Relaxed structures from a DFT study of CCCCC adsorbed on Al/Sc-terminated Al3Sc(111)

They can include metastable forms and reference structures, such as a clean host or a free molecule. Learned potentials proposed many of the starting structures, and made any amorphous part.

A slab (Al48C5Sc16), relaxed in rev-vdW-DF2 with the first 32 atoms held:
69
Lattice="11.5808 0 0 -5.7904 10.0292 0 0 0 22.5" pbc="T T F"
Sc 0 0 6
Al 2.895 0 6
Sc 5.79 0 6
Al 8.686 0 6
Al -1.448 2.507 6
Al 1.448 2.507 6
Al 4.343 2.507 6
Al 7.238 2.507 6
Sc -2.895 5.015 6
Al 0 5.015 6
Sc 2.895 5.015 6
Al 5.79 5.015 6
Al -4.343 7.522 6
Al -1.448 7.522 6
Al 1.448 7.522 6
Al 4.343 7.522 6
Al 1.448 0.836 8.364
Al 4.343 0.836 8.364
Al 7.238 0.836 8.364
Al 10.133 0.836 8.364
Sc 0 3.343 8.364
Al 2.895 3.343 8.364
Sc 5.79 3.343 8.364
Al 8.686 3.343 8.364
Al -1.448 5.85 8.364
Al 1.448 5.85 8.364
Al 4.343 5.85 8.364
Al 7.238 5.85 8.364
Sc -2.895 8.358 8.364
Al 0 8.358 8.364
Sc 2.895 8.358 8.364
Al 5.79 8.358 8.364
Sc 2.902 1.667 10.738
Al 5.799 1.681 10.734
Al -1.448 4.192 10.726
Al 1.457 4.218 10.74
Al -2.898 6.749 10.749
Sc 0.003 6.699 10.737
Sc 5.794 6.688 10.692
Al -4.331 9.184 10.744
Al -1.455 9.182 10.734
Al 1.463 9.172 10.735
Al -0.039 1.677 10.76
Sc 8.661 1.665 10.769
Al 4.375 4.148 10.821
Al 7.204 4.169 10.756
Al 2.906 6.699 10.806
Al 4.319 9.185 10.822
Al 1.376 2.595 12.976
Sc -2.911 5.055 13.016
Sc 0.034 10.018 13.031
Sc 0.079 0.022 13.141
Al -2.811 9.938 13.101
Al 7.171 2.543 13.226
Al 10.029 2.632 13.223
Al -0.057 5.006 13.19
Sc 2.906 4.971 13.189
Al 5.83 5.035 13.191
Al -4.301 7.521 13.217
Al 4.36 7.494 13.202
Al 4.42 2.465 13.338
Al -1.442 7.537 13.274
Al 1.498 7.556 13.288
Al 8.662 -0.001 13.458
C 2.845 3.11 14.514
C 10.014 0.946 14.577
C 0.922 1.481 14.931
C -0.4 1.252 15.065
C 1.939 2.352 15.062

A slab (Al48C5Sc16), relaxed in rev-vdW-DF2 with the first 32 atoms held:
69
Lattice="11.5808 0 0 -5.7904 10.0292 0 0 0 22.5" pbc="T T F"
Sc 0 0 6
Al 2.895 0 6
Sc 5.79 0 6
Al 8.686 0 6
Al -1.448 2.507 6
Al 1.448 2.507 6
Al 4.343 2.507 6
Al 7.238 2.507 6
Sc -2.895 5.015 6
Al 0 5.015 6
Sc 2.895 5.015 6
Al 5.79 5.015 6
Al -4.343 7.522 6
Al -1.448 7.522 6
Al 1.448 7.522 6
Al 4.343 7.522 6
Al 1.448 0.836 8.364
Al 4.343 0.836 8.364
Al 7.238 0.836 8.364
Al 10.133 0.836 8.364
Sc 0 3.343 8.364
Al 2.895 3.343 8.364
Sc 5.79 3.343 8.364
Al 8.686 3.343 8.364
Al -1.448 5.85 8.364
Al 1.448 5.85 8.364
Al 4.343 5.85 8.364
Al 7.238 5.85 8.364
Sc -2.895 8.358 8.364
Al 0 8.358 8.364
Sc 2.895 8.358 8.364
Al 5.79 8.358 8.364
Al -0.001 1.701 10.734
Sc 2.876 1.677 10.716
Al 5.761 1.674 10.68
Sc 8.684 1.688 10.726
Al 7.239 4.228 10.749
Al 2.892 6.7 10.724
Sc 5.779 6.715 10.73
Al 4.349 9.188 10.707
Al -1.444 4.181 10.846
Al 1.395 4.17 10.763
Al 4.376 4.167 10.77
Al -2.904 6.678 10.815
Sc -0.014 6.7 10.765
Al -4.304 9.175 10.752
Al -1.485 9.169 10.785
Al 1.486 9.17 10.796
Sc 5.774 0.082 13.03
Al 6.974 2.678 12.983
Sc 2.867 5.019 13.025
Sc -5.772 10.026 13.012
Al 2.997 9.991 13.079
Al 4.266 2.581 13.208
Al -0.014 4.993 13.229
Al 5.698 5.088 13.249
Al 1.494 7.44 13.219
Al 4.291 7.554 13.221
Al -2.928 10.021 13.184
Al -1.41 2.476 13.3
Al 1.393 2.529 13.262
Sc 8.654 4.934 13.294
Al -4.298 7.542 13.316
Al -1.361 7.538 13.586
C 8.398 2.936 14.482
C 0.223 8.408 14.62
C 7.457 0.521 14.702
C 7.864 1.816 14.898
C 0.915 9.454 14.997

A slab (Al48C5Sc16), relaxed in rev-vdW-DF2 with the first 32 atoms held:
69
Lattice="11.5808 0 0 -5.7904 10.0292 0 0 0 22.5" pbc="T T F"
Sc 0 0 6
Al 2.895 0 6
Sc 5.79 0 6
Al 8.686 0 6
Al -1.448 2.507 6
Al 1.448 2.507 6
Al 4.343 2.507 6
Al 7.238 2.507 6
Sc -2.895 5.015 6
Al 0 5.015 6
Sc 2.895 5.015 6
Al 5.79 5.015 6
Al -4.343 7.522 6
Al -1.448 7.522 6
Al 1.448 7.522 6
Al 4.343 7.522 6
Al 1.448 0.836 8.364
Al 4.343 0.836 8.364
Al 7.238 0.836 8.364
Al 10.133 0.836 8.364
Sc 0 3.343 8.364
Al 2.895 3.343 8.364
Sc 5.79 3.343 8.364
Al 8.686 3.343 8.364
Al -1.448 5.85 8.364
Al 1.448 5.85 8.364
Al 4.343 5.85 8.364
Al 7.238 5.85 8.364
Sc -2.895 8.358 8.364
Al 0 8.358 8.364
Sc 2.895 8.358 8.364
Al 5.79 8.358 8.364
Al 5.816 1.671 10.711
Sc 8.682 1.662 10.692
Al 7.216 4.147 10.747
Al 1.434 4.203 10.712
Sc -0.018 6.695 10.749
Sc 5.77 6.665 10.748
Al -1.464 9.191 10.745
Al -0.008 1.676 10.773
Sc 2.911 1.7 10.802
Al -1.409 4.159 10.756
Al 4.376 4.171 10.77
Al -2.915 6.713 10.761
Al 2.883 6.707 10.76
Al -4.312 9.187 10.819
Al 1.494 9.161 10.759
Al 4.335 9.191 10.769
Sc -2.865 5.018 13.024
Sc 0.014 10.02 13.027
Al 1.28 2.56 13.105
Sc 2.899 4.986 13.109
Al 4.265 7.596 13.136
Sc 0.009 0.016 13.18
Al 4.493 2.476 13.159
Al 7.265 2.492 13.202
Al 10.072 2.544 13.181
Al -4.301 7.494 13.201
Al 2.865 10.004 13.238
Al -0.019 4.991 13.26
Al 5.934 5.098 13.297
Al -1.46 7.548 13.279
Al 1.453 7.541 13.271
Al -2.859 9.979 13.352
C 1.448 0.949 14.524
C 4.623 4.336 14.485
C 3.75 3.614 15.118
C 2.116 1.82 15.242
C 2.846 2.813 15.661

A slab (Al48C5Sc16), relaxed in rev-vdW-DF2 with the first 32 atoms held:
69
Lattice="11.5808 0 0 -5.7904 10.0292 0 0 0 22.5" pbc="T T F"
Sc 0 0 6
Al 2.895 0 6
Sc 5.79 0 6
Al 8.686 0 6
Al -1.448 2.507 6
Al 1.448 2.507 6
Al 4.343 2.507 6
Al 7.238 2.507 6
Sc -2.895 5.015 6
Al 0 5.015 6
Sc 2.895 5.015 6
Al 5.79 5.015 6
Al -4.343 7.522 6
Al -1.448 7.522 6
Al 1.448 7.522 6
Al 4.343 7.522 6
Al 1.448 0.836 8.364
Al 4.343 0.836 8.364
Al 7.238 0.836 8.364
Al 10.133 0.836 8.364
Sc 0 3.343 8.364
Al 2.895 3.343 8.364
Sc 5.79 3.343 8.364
Al 8.686 3.343 8.364
Al -1.448 5.85 8.364
Al 1.448 5.85 8.364
Al 4.343 5.85 8.364
Al 7.238 5.85 8.364
Sc -2.895 8.358 8.364
Al 0 8.358 8.364
Sc 2.895 8.358 8.364
Al 5.79 8.358 8.364
Sc 8.687 1.668 10.692
Al 1.445 4.167 10.733
Al 4.37 4.176 10.735
Al -2.923 6.659 10.74
Sc 0.008 6.683 10.738
Al 2.902 6.698 10.734
Sc 5.782 6.678 10.737
Al -4.354 9.188 10.727
Al 1.463 9.188 10.743
Al 4.288 9.165 10.749
Al -0.007 1.706 10.756
Sc 2.89 1.696 10.77
Al 5.786 1.697 10.822
Al -1.404 4.167 10.821
Al 7.233 4.163 10.806
Al -1.471 9.224 10.76
Sc 2.923 4.991 13.031
Al -1.559 7.541 12.976
Sc 5.749 10.022 13.016
Al 1.57 7.494 13.1
Sc 0.022 9.949 13.14
Al 2.737 0.029 13.225
Al 1.384 2.548 13.227
Al 7.273 2.507 13.202
Al 10.137 2.463 13.191
Sc -2.85 5.027 13.19
Al -4.362 7.576 13.191
Al 2.918 9.993 13.217
Al 0.078 4.969 13.338
Al 5.788 4.954 13.287
Al 4.334 7.51 13.274
Al 4.334 2.528 13.456
C -1.268 6.012 14.513
C 4.191 0.885 14.576
C -0.82 8.492 14.93
C -1.063 7.176 15.062
C -1.279 9.751 15.066

A slab (Al48C5Sc16), relaxed in rev-vdW-DF2 with the first 32 atoms held:
69
Lattice="11.5808 0 0 -5.7904 10.0292 0 0 0 22.5" pbc="T T F"
Sc 0 0 6
Al 2.895 0 6
Sc 5.79 0 6
Al 8.686 0 6
Al -1.448 2.507 6
Al 1.448 2.507 6
Al 4.343 2.507 6
Al 7.238 2.507 6
Sc -2.895 5.015 6
Al 0 5.015 6
Sc 2.895 5.015 6
Al 5.79 5.015 6
Al -4.343 7.522 6
Al -1.448 7.522 6
Al 1.448 7.522 6
Al 4.343 7.522 6
Al 1.448 0.836 8.364
Al 4.343 0.836 8.364
Al 7.238 0.836 8.364
Al 10.133 0.836 8.364
Sc 0 3.343 8.364
Al 2.895 3.343 8.364
Sc 5.79 3.343 8.364
Al 8.686 3.343 8.364
Al -1.448 5.85 8.364
Al 1.448 5.85 8.364
Al 4.343 5.85 8.364
Al 7.238 5.85 8.364
Sc -2.895 8.358 8.364
Al 0 8.358 8.364
Sc 2.895 8.358 8.364
Al 5.79 8.358 8.364
Sc 2.88 1.708 10.699
Al 4.388 4.157 10.747
Al -2.914 6.687 10.716
Al 2.934 6.694 10.727
Al -4.327 9.209 10.726
Al -1.478 9.237 10.704
Sc 8.678 1.635 10.791
Al -0.028 1.723 10.771
Al 5.786 1.696 10.764
Al 7.231 4.148 10.758
Al -1.447 4.165 10.761
Al 1.413 4.177 10.761
Sc 0.014 6.706 10.769
Sc 5.831 6.682 10.775
Al 1.472 9.181 10.786
Al 4.333 9.152 10.763
Al -1.486 7.562 12.936
Sc -0.006 0.023 13.04
Sc 2.929 4.987 13.028
Al 2.81 0.06 13.112
Sc -2.912 5.074 13.14
Sc -0.074 10.015 13.124
Al 4.341 2.535 13.221
Al 7.18 2.579 13.203
Al 5.749 4.938 13.172
Al 0.069 4.95 13.187
Al 1.599 7.414 13.187
Al -1.422 2.539 13.322
Al 1.44 2.521 13.282
Al 4.392 7.512 13.272
Al -4.39 7.625 13.331
Al 8.77 0.027 13.442
C -2.815 6.895 14.483
C 1.606 9.136 14.513
C -0.839 8.444 14.903
C 0.47 8.737 15.006
C -1.864 7.588 15.059
